Relaxed surfaces of MgCuSb (F-43m)

Miller indices refer to the conventional cell with roughly a = 6.2 Å. A slab's termination, or an adsorbate's site, needn't be the most stable one. Unless it was free, the lattice is the bulk crystal's, which may come from another functional.

A (110) slab (7 Cu, 7 Mg and 7 Sb atoms), relaxed in r2SCAN:
21
Lattice="4.3742 0 0 0 6.1861 0 0 0 27.4426" pbc="T T F"
Sb 0 6.148 7.05
Mg 0 3.068 7.223
Cu 2.187 1.379 7.29
Sb 2.187 3.131 9.298
Mg 2.187 6.157 9.348
Cu 0 4.689 9.387
Sb 0 0.039 11.544
Cu 2.187 1.575 11.523
Mg 0 3.131 11.531
Mg 2.187 0.041 13.721
Sb 2.187 3.138 13.721
Cu 0 4.684 13.721
Sb 0 0.039 15.899
Cu 2.187 1.575 15.919
Mg 0 3.131 15.912
Sb 2.187 3.131 18.145
Cu 0 4.689 18.056
Mg 2.187 6.157 18.095
Cu 2.187 1.379 20.153
Mg 0 3.068 20.22
Sb 0 6.148 20.392

A (100) slab (10 Cu, 10 Mg and 10 Sb atoms), relaxed in r2SCAN:
30
Lattice="6.1861 0 0 0 6.1861 0 0 0 29.7851" pbc="T T F"
Cu 1.547 4.64 7.716
Sb 6.138 0.05 8.635
Sb 3.141 3.043 8.635
Mg 3.242 0.149 8.765
Mg 6.037 2.944 8.765
Cu 1.547 1.547 10.282
Cu 4.64 4.64 10.28
Sb 3.099 0.004 11.829
Mg 3.08 3.106 11.752
Sb 6.18 3.089 11.829
Mg 0.013 6.173 11.752
Cu 4.64 1.547 13.349
Cu 1.547 4.64 13.356
Sb 0.004 0 14.893
Mg 3.1 0 14.893
Sb 3.089 3.093 14.893
Mg 6.179 3.093 14.893
Cu 1.547 1.547 16.429
Cu 4.64 4.64 16.436
Mg 0.013 0.013 18.033
Mg 3.08 3.08 18.033
Sb 6.18 3.097 17.956
Sb 3.099 6.182 17.956
Cu 4.64 1.547 19.506
Cu 1.547 4.64 19.503
Mg 6.037 3.242 21.02
Mg 3.242 6.037 21.02
Sb 3.141 3.143 21.15
Sb 6.138 6.136 21.15
Cu 1.547 1.547 22.069

A (210) slab (20 Cu, 20 Mg and 20 Sb atoms), relaxed in r2SCAN with the first 22 atoms held:
60
Lattice="7.5763 0 0 -2.5254 11.2941 0 0 0 28.1524" pbc="T T F"
Sb 5.051 1.129 12.001
Mg 6.314 3.953 12.001
Sb 0 6.776 12.001
Mg 1.263 9.6 12.001
Cu 3.788 3.388 12.693
Cu -1.263 9.035 12.693
Mg 0 0 13.385
Sb 1.263 2.824 13.385
Mg 2.525 5.647 13.385
Sb 3.788 8.471 13.385
Cu 0 5.082 14.076
Cu 2.525 10.729 14.076
Mg 3.788 1.694 14.768
Sb 5.051 4.518 14.768
Mg -1.263 7.341 14.768
Sb 0 10.165 14.768
Cu 1.263 1.129 15.459
Cu 3.788 6.776 15.459
Sb 6.314 0.565 16.151
Mg 0 3.388 16.151
Sb 1.263 6.212 16.151
Mg 2.525 9.035 16.151
Cu 5.846 2.385 7.688
Sb 3.55 1.497 7.757
Sb -1.319 7.315 7.802
Mg 4.912 4.833 7.903
Mg 0.057 9.911 8.017
Cu 2.523 3.783 8.624
Cu 5.055 9.413 8.71
Mg 1.164 6.361 9.05
Sb 0.002 3.46 9.125
Sb 2.538 9.003 9.171
Mg 6.241 0.434 9.299
Cu -1.251 5.646 10.009
Cu 1.235 11.245 10.004
Mg 2.552 2.179 10.621
Sb 3.734 5.08 10.592
Sb -1.295 10.746 10.604
Mg 5.049 7.805 10.664
Cu -0.008 1.714 11.291
Cu 2.497 7.33 11.294
Cu 0.013 8.454 16.848
Cu 5.07 2.814 16.872
Mg 3.739 5.047 17.528
Mg -1.355 10.662 17.494
Sb 2.546 2.242 17.552
Sb 5.1 7.866 17.553
Cu 1.273 4.537 18.139
Cu 3.756 10.101 18.144
Mg 4.973 0.976 18.884
Sb 6.403 3.994 19.025
Sb 1.199 9.603 18.979
Mg 0.212 6.81 19.092
Cu 2.3 0.447 19.504
Cu 5.003 6.104 19.474
Mg 3.547 8.333 20.115
Mg 1.598 2.958 20.259
Sb 2.594 5.594 20.347
Sb 5.014 10.955 20.396
Cu 6.738 1.982 20.454

A (331) slab (10 Cu, 10 Mg and 10 Sb atoms), relaxed in r2SCAN with the first 12 atoms held:
30
Lattice="4.3742 0 0 2.1871 9.5333 0 0 0 27.8022" pbc="T T F"
Mg 4.374 4.014 11.418
Cu 2.187 2.509 11.772
Sb 4.374 1.004 12.127
Mg 2.187 7.526 12.837
Cu 4.374 6.021 13.192
Sb 2.187 4.516 13.546
Mg 2.187 1.505 14.256
Cu 0 0 14.611
Sb 4.374 8.028 14.965
Mg 4.374 5.018 15.675
Cu 2.187 3.512 16.03
Sb 4.374 2.007 16.385
Mg 4.374 2.834 7.47
Cu 2.186 1.312 7.75
Sb 2.186 9.451 7.777
Mg 2.187 6.58 8.366
Cu 4.374 5.033 8.938
Sb 2.187 3.579 9.237
Mg 2.187 0.413 10.082
Cu 2.187 8.501 10.368
Sb 4.374 6.999 10.661
Mg 2.188 8.685 17.303
Cu 4.375 7.101 17.39
Sb 2.187 5.584 17.716
Mg 2.188 2.121 18.583
Cu 4.375 0.758 19.435
Sb 4.374 8.813 19.461
Mg 4.375 5.868 19.771
Cu 2.189 4.262 19.961
Sb 4.376 3.082 20.699
